Relaxed surfaces of La3ScO6 (R-3)

Miller indices refer to the conventional cell with roughly a = 10.0 Å, c = 11.5 Å. A slab's termination, or an adsorbate's site, needn't be the most stable one. Unless it was free, the lattice is the bulk crystal's, which may come from another functional.

A (11-23) slab (24 La, 48 O and 8 Sc atoms), relaxed in r2SCAN with the first 31 atoms held:
80
Lattice="6.92 0 0 0.3164 15.7509 0 0 0 27.4808" pbc="T T F"
O 6.2 3.769 11.537
La 1.263 5.144 11.907
O 6.086 14.831 11.871
O 3.475 1.288 12.04
O 4.577 12.321 12.117
La 3.682 14.592 12.153
La 5.958 1.464 12.277
Sc 6.604 12.862 12.517
La 6.933 8.51 12.758
La 2.606 11.132 12.881
O 1.711 13.404 12.917
O 2.496 8.686 12.994
La 4.708 4.83 13.127
O 7.121 10.894 13.163
O 6.691 6.205 13.498
O 2.457 3.982 13.6
O 0.768 1.19 13.881
Sc 2.827 1.88 14.032
O 4.887 2.571 14.184
O 3.514 15.53 14.465
O 6.2 13.306 14.567
O 5.77 8.618 14.901
La 1.263 14.682 14.938
O 4.26 6.108 15.148
O 3.475 10.826 15.07
La 3.365 8.379 15.183
La 5.958 11.002 15.307
Sc 6.287 6.649 15.548
La 6.617 2.297 15.788
La 2.289 4.919 15.912
O 1.394 7.19 15.947
O 1.311 13.676 8.022
Sc 3.175 14.191 8.586
O 6.63 9.902 8.73
O 3.725 12.356 8.848
O 4.632 15.528 8.802
O 5.948 5.347 8.923
La 1.453 11.407 8.934
La 3.603 5.186 9.11
O 3.836 7.512 9.131
O 4.458 3.034 9.291
La 6.209 7.663 9.26
La 6.842 14.856 9.51
Sc 6.448 3.439 9.581
O 1.638 3.903 9.813
La 2.72 1.612 9.855
O 0.118 1.454 10.019
La 5.015 10.975 10.119
O 2.362 14.999 10.237
O 6.963 12.424 10.464
O 2.722 10.167 10.604
O 1.057 7.348 10.884
Sc 3.127 8.108 10.964
O 5.194 8.696 11.224
O 3.501 5.899 11.443
O 2.161 2.437 16.011
La 4.717 14.339 16.116
O 6.764 4.665 16.333
O 6.349 0.027 16.474
O 2.476 13.628 16.698
O 0.771 10.822 16.901
Sc 2.823 11.442 17.051
O 4.905 12.171 17.218
O 3.212 9.397 17.436
O 5.794 7.012 17.748
O 3.429 4.344 17.915
La 3.087 1.958 18.047
O 5.6 2.359 18.101
La 0.954 8.506 18.068
La 5.554 4.732 18.28
O 4.434 15.585 18.288
Sc 6.227 0.289 18.458
O 1.27 0.797 18.815
La 6.708 11.875 18.79
O 2.192 12.002 18.97
La 2.453 14.263 18.994
La 4.347 8.425 19.104
O 7.045 14.21 19.163
O 6.251 9.706 19.4
O 2.346 7.632 19.526

A (21-31) slab (24 La, 48 O and 8 Sc atoms), relaxed in r2SCAN with the first 32 atoms held:
80
Lattice="6.92 0 0 -0.9491 15.1583 0 0 0 28.0907" pbc="T T F"
La 3.365 5.387 11.849
La 0.946 8.173 11.839
Sc 3.144 1.199 12.014
La 4.392 9.383 12.188
La 1.973 12.169 12.179
O -0.432 12.444 12.426
La 5.325 14.59 12.38
O 2.842 14.348 12.549
O 1.084 1.027 12.7
O 2.14 9.831 13.049
O 1.394 6.116 13.059
O 5.884 7.763 13.203
Sc 6.287 5.701 13.588
O 6.691 3.639 13.973
O 3.514 1.57 14.127
O 4.26 5.286 14.118
O 4.57 10.374 14.477
O 1.863 12.212 14.628
La -0.62 11.97 14.797
O 5.137 14.116 14.751
La 1.263 2.019 14.988
La 2.732 14.391 14.997
Sc 2.511 10.203 15.163
La 4.708 3.229 15.337
La 2.289 6.015 15.328
La 5.641 8.436 15.529
O -0.115 6.29 15.575
O 3.159 8.194 15.697
O 0.452 10.032 15.849
O 2.457 3.677 16.198
O 0.761 15.12 16.208
O 6.2 1.609 16.352
O 4.204 2.191 7.919
O 2.793 13.704 8.078
O 2.219 9.317 8.367
O 4.943 7.682 8.458
La -0.219 9.195 8.527
O 5.526 11.242 8.491
La 3.216 11.431 8.65
La 0.699 14.153 8.776
La 4.863 0.438 9.029
La 2.586 3.229 9.012
Sc 2.985 7.503 9.072
La 5.976 5.59 9.223
O 0.285 3.588 9.328
O 3.501 5.41 9.359
O 0.82 7.175 9.508
O 2.656 0.693 9.927
O 1.097 12.213 9.878
O 5.646 13.937 10.008
Sc 5.97 11.845 10.444
O -0.513 9.781 10.789
O 3.939 11.417 10.897
O 3.2 7.723 11.047
O 5.171 1.377 11.265
O 2.541 3.192 11.399
O 5.766 5.162 11.514
La 0.016 2.975 11.626
Sc 5.629 14.706 16.765
O 6.004 12.636 17.068
O 2.925 10.613 17.211
O 3.61 14.364 17.236
O 4.871 4.146 17.609
O 2.235 6.038 17.773
O 5.379 8.026 17.822
La 3.017 8.236 18.1
Sc 2.739 3.89 18.15
La -0.301 5.728 18.172
La 0.669 11.186 18.154
La 4.089 12.192 18.468
La 1.578 15.11 18.499
O 0.187 0.152 18.651
La 5.925 2.177 18.669
O 0.787 3.658 18.715
O 3.499 2.064 18.812
O 1.142 9.066 19.116
O 1.956 12.86 19.11
O 5.514 10.555 19.385
Sc 6.212 8.622 19.585
O 6.145 6.767 20.083
